Relaxed structures: P63/mmc CrSb(0001) on Im-3m Nb(111)

4 cells of CrSb(0001) on 3 of Nb(111), with [2-1-10] along [1-21]; the film is strained by −3.0% and −3.0% in the plane and +3.3% along its normal. The learned potential PET-MAD placed the film on the substrate, for up to three pairs of terminations. DFT then relaxed up to 6 Å on each side of the interface, with the rest of the substrate held and the rest of the film rigid, and the same atoms of each slab alone.

The interface (20 Cr, 39 Nb and 20 Sb atoms), relaxed in r2SCAN+rVV10:
79
Lattice="0 8.0692 0 -6.9882 -4.0346 0 0 0 38.4" pbc="T T F"
Nb -4.662 0.001 6.631
Nb -0.003 0.001 6.631
Nb -2.333 4.036 6.631
Nb -4.658 -2.689 7.325
Nb -2.329 1.345 7.325
Nb 0 5.38 7.325
Nb -6.986 -1.345 8.136
Nb -4.657 2.69 8.136
Nb -2.328 6.724 8.136
Nb -4.662 0.001 9.198
Nb -0.003 0.001 9.198
Nb -2.332 4.035 9.198
Nb -4.662 -2.689 10.113
Nb -2.333 1.345 10.113
Nb -0.003 5.38 10.113
Nb -2.331 -1.345 11.072
Nb -4.66 2.69 11.072
Nb -0.002 2.69 11.072
Nb -4.659 0 12.016
Nb 0 0 12.016
Nb -2.329 4.035 12.016
Nb -6.957 1.336 12.941
Nb -2.298 1.316 12.94
Nb -4.614 5.348 12.943
Nb -6.935 -1.374 13.938
Nb -4.615 2.661 13.878
Nb -2.275 6.693 13.917
Nb -4.587 -0.04 14.893
Nb -6.927 3.996 14.892
Nb -2.265 3.996 14.894
Nb -6.913 1.337 15.786
Nb -2.279 1.282 15.776
Nb -4.547 5.315 15.788
Nb -6.902 -1.393 16.719
Nb -4.573 2.635 16.733
Nb -2.237 6.671 16.825
Nb -4.591 -0.092 17.799
Nb -6.92 4.024 17.805
Nb -2.19 3.968 17.806
Cr -2.375 1.328 18.419
Cr -6.774 1.399 18.414
Cr -4.533 5.175 18.423
Cr -6.889 -1.386 19.266
Sb -4.546 2.637 19.681
Sb -4.513 -1.256 20.511
Sb -0.963 0.527 20.514
Sb -1.199 4.647 20.511
Cr -3.379 0.772 21.734
Cr -6.76 2.57 21.738
Cr -3.516 4.592 21.74
Cr -6.896 -1.386 21.891
Sb -2.228 6.681 23.183
Sb -5.689 0.627 23.266
Sb -2.245 2.67 23.277
Sb -5.734 4.638 23.272
Cr -6.884 -1.387 24.66
Cr -3.39 0.63 24.66
Cr -6.884 2.648 24.66
Cr -3.39 4.665 24.66
Sb -4.555 -1.387 26.081
Sb -1.061 0.63 26.081
Sb -4.555 2.648 26.081
Sb -1.061 4.665 26.081
Cr -6.884 -1.387 27.502
Cr -3.39 0.63 27.502
Cr -6.884 2.648 27.502
Cr -3.39 4.665 27.502
Sb -5.72 0.63 28.923
Sb -2.225 2.648 28.923
Sb -5.72 4.665 28.923
Sb -2.225 6.682 28.923
Cr -6.884 -1.387 30.345
Cr -3.39 0.63 30.345
Cr -6.884 2.648 30.345
Cr -3.39 4.665 30.345
Sb -4.555 -1.387 31.766
Sb -1.061 0.63 31.766
Sb -4.555 2.648 31.766
Sb -1.061 4.665 31.766

The strained slab of P63/mmc CrSb(0001) alone (20 Cr and 20 Sb atoms), relaxed in r2SCAN+rVV10:
40
Lattice="0 8.0692 0 -6.9882 -4.0346 0 0 0 25.92" pbc="T T F"
Cr -3.501 0.694 6.58
Cr -0.007 2.712 6.58
Cr -3.501 4.729 6.58
Cr -0.007 6.746 6.58
Sb -4.663 -1.319 7.976
Sb -1.169 0.698 7.976
Sb -4.663 2.716 7.976
Sb -1.169 4.733 7.976
Cr -3.501 0.695 9.408
Cr -0.007 2.712 9.408
Cr -3.501 4.729 9.408
Cr -0.007 6.747 9.408
Sb -5.829 -3.337 10.816
Sb -2.334 -1.32 10.816
Sb -5.829 0.697 10.816
Sb -2.334 2.715 10.816
Cr -3.499 0.697 12.249
Cr -0.005 2.714 12.249
Cr -3.499 4.731 12.249
Cr -0.005 6.749 12.249
Sb -4.664 -1.321 13.671
Sb -1.17 0.697 13.671
Sb -4.664 2.714 13.671
Sb -1.17 4.731 13.671
Cr -3.499 0.697 15.092
Cr -0.005 2.714 15.092
Cr -3.499 4.731 15.092
Cr -0.005 6.749 15.092
Sb -5.829 -3.338 16.513
Sb -2.335 -1.321 16.513
Sb -5.829 0.697 16.513
Sb -2.335 2.714 16.513
Cr -3.499 0.697 17.934
Cr -0.005 2.714 17.934
Cr -3.499 4.731 17.934
Cr -0.005 6.749 17.934
Sb -4.664 -1.321 19.355
Sb -1.17 0.697 19.355
Sb -4.664 2.714 19.355
Sb -1.17 4.731 19.355
